Relaxed structures: amorphous Si61Al39 oxynitride with 33% N

A learned potential made each cell by melting and quenching, and DFT then relaxed it at 0 K.

A cell of the glass, with its volume free (Al15N19O40Si23), relaxed in r2SCAN+rVV10:
97
Lattice="10.4595 0 0 0 10.4595 0 0 0 10.4595" pbc="T T T"
Si 9.193 0.632 0.044
O 3.739 6.903 0.047
Si 3.453 2.601 0.087
Si 7.414 2.978 0.118
Si 5.198 7.578 0.16
O 5.039 9.247 0.492
O 3.95 1.157 0.589
N 8.976 2.341 0.555
N 8.382 6.858 0.734
Si 10.045 6.209 0.846
N 1.042 7.17 0.784
O 6.414 2.59 1.345
O 3.495 3.694 1.256
O 9.586 10.24 1.332
N 5.941 7.497 1.746
Si 9.705 3.26 1.848
O 9.841 4.89 1.755
Si 7.203 6.396 2.058
Si 5.444 9.14 2.137
O 6.428 4.961 2.343
Si 1.337 7.646 2.387
O 6.614 10.235 2.48
N 0.702 2.882 2.593
Al 2.582 3.3 2.623
Si 6.617 3.387 2.706
O 1.344 9.253 2.815
O 4.08 9.378 2.896
Al 10.118 10.001 2.906
O 8.36 3.354 2.986
O 10.374 7.138 3.006
O 2.599 6.952 3.059
N 2.712 1.607 3.568
Al 2.751 10.126 3.618
N 7.858 6.428 3.725
N 8.803 9.098 3.755
O 2.92 4.429 3.886
Si 7.296 9.818 3.912
Si 0.985 2 3.975
O 5.87 2.795 3.964
O 0.018 0.752 4.064
Si 9.18 7.522 4.081
Al 8.628 4.66 4.235
Si 3.168 5.959 4.211
O 6.221 8.724 4.408
O 10.338 4.849 4.456
O 4.66 6.324 4.585
Al 6.205 7.039 4.797
O 7.542 0.665 4.919
Si 3.082 1.553 5.271
O 7.713 3.93 5.511
O 2.098 6.276 5.525
N 2.627 10.306 5.488
Si 0.388 5.862 5.594
N 1.452 2.356 5.668
Al 6.232 2.475 5.667
N 9.758 7.175 5.656
N 4.463 1.674 6.246
Si 8.302 0.212 6.381
Al 1.144 0.455 6.526
N 6.733 6.736 6.548
O 9.864 0.418 6.591
Al 7.004 4.887 6.839
O 7.884 9.189 6.75
O 5.704 3.756 6.858
Al 8.407 7.563 6.904
Si 1.194 3.518 6.983
N 0.418 5.026 7.037
O 4.686 8.721 7.106
Al 3.901 10.338 7.091
O 7.23 1.158 7.224
O 2.766 4.075 7.203
Al 2.72 5.928 7.357
Al 4.255 3.11 7.537
O 4.391 6.174 7.638
Si 5.455 7.385 7.64
N 2.314 0.592 8.018
O 0.541 2.624 8.133
O 8.102 4.836 8.123
Al 0.115 6.25 8.407
N 1.769 6.897 8.554
N 8.949 7.227 8.629
O 5.138 0.228 8.668
Si 6.719 0.723 8.787
Si 1.255 1.443 9.042
O 4.197 3.079 9.224
O 6.794 2.241 9.321
N 6.208 7.513 9.253
O 0.004 0.537 9.51
Si 8.307 5.667 9.489
Al 7.903 8.321 9.736
N 7.845 10.245 9.709
O 10.005 5.348 9.85
Si 2.283 7.556 10.001
Al 3.91 10.275 10.004
O 2.586 9.139 10.054
O 1.849 2.314 10.264
O 7.471 4.586 10.451

A cell of the glass, with its volume free (Al15N21O41Si25), relaxed in r2SCAN+rVV10:
102
Lattice="10.5788 0 0 0 10.5788 0 0 0 10.5788" pbc="T T T"
Al 8.471 7.956 0.032
Si 4.142 10.545 0.321
Al 1.896 5.152 0.392
O 3.884 8.94 0.404
Si 1.931 1.944 0.616
O 4.76 6.598 0.555
N 8.194 1.446 0.806
O 2.736 3.414 0.847
O 5.608 0.307 0.895
O 9.761 3.687 0.86
O 7.23 4.89 0.867
N 0.833 8.918 0.976
N 2.792 0.583 1.204
N 0.506 1.464 1.55
Si 9.5 2.215 1.527
Si 6.641 1.382 1.559
N 5.84 2.909 1.655
N 9.21 7.417 1.736
Si 1.315 10.408 1.758
N 1.351 6.064 1.984
O 6.756 7.37 1.997
Si 0.338 7.51 1.988
Si 5.258 6.779 2.076
Al 4.11 3.284 2.228
Si 6.691 4.255 2.295
O 5.3 5.21 2.65
Si 8.042 6.808 2.87
O 8.008 5.115 2.999
O 4.411 7.761 3.031
O 6.873 0.98 3.132
O 9.359 2.417 3.159
O 2.594 4.098 3.219
N 1.04 10.313 3.408
Si 1.8 5.529 3.593
O 0.504 7.779 3.641
Al 0.174 1.312 3.731
N 4.109 2.13 3.705
O 6.823 3.491 4.079
Al 5.83 1.901 4.214
Si 2.771 2.854 4.374
Si 1.174 9.027 4.4
O 1.331 2.236 4.549
O 2.99 6.262 4.454
N 7.632 6.84 4.553
Si 3.892 7.612 4.579
Al 8.402 2.482 4.708
O 0.614 5.229 4.694
Al 7.497 5.036 4.943
O 2.662 8.668 4.947
O 7.336 9.369 4.906
N 9.522 0.839 5.108
O 8.978 4.068 5.424
Si 7.985 0.07 5.603
Si 6.876 7.927 5.61
N 7.013 1.476 5.709
O 3.137 3.707 5.658
N 5.095 7.923 5.742
Si 10.38 4.756 6.034
O 0.539 9.319 5.965
Si 10.208 0.121 6.523
O 6.718 5.008 6.531
O 0.518 3.661 6.906
Si 3.675 3.289 7.097
O 9.988 5.994 7.1
Al 1.862 8.79 7.133
O 3.206 9.916 7.128
N 5.265 2.677 7.248
N 7.497 7.846 7.226
N 8.73 10.24 7.157
Al 4.749 9.051 7.25
O 0.728 0.848 7.405
Si 6.359 1.37 7.395
O 1.882 7.044 7.351
N 6.083 10.23 7.524
Si 5.724 4.328 7.585
O 2.652 2.223 7.681
N 4.092 4.83 7.677
Si 7.488 9.37 8.033
Al 3.351 6.343 8.094
Al 8.717 6.792 8.11
Al 0.861 2.516 8.155
Al 2.55 0.531 8.419
O 7.396 1.654 8.589
O 4.385 7.776 8.598
Al 0.798 6.378 8.754
O 1.556 9.391 8.826
O 9.826 2.474 9.106
O 6.195 4.477 9.113
O 8.731 4.857 9.199
N 10.047 7.649 9.348
O 3.997 0.46 9.396
N 0.799 4.673 9.541
Al 8.68 1.041 9.617
O 1.6 1.688 9.651
O 7.482 6.803 9.677
O 7.725 9.327 9.657
Si 9.922 3.934 9.838
N 2.526 6.531 9.833
O 9.985 10.436 9.825
Si 7.3 5.218 9.937
Si 0.294 9.117 9.863
Si 3.829 7.562 10.2
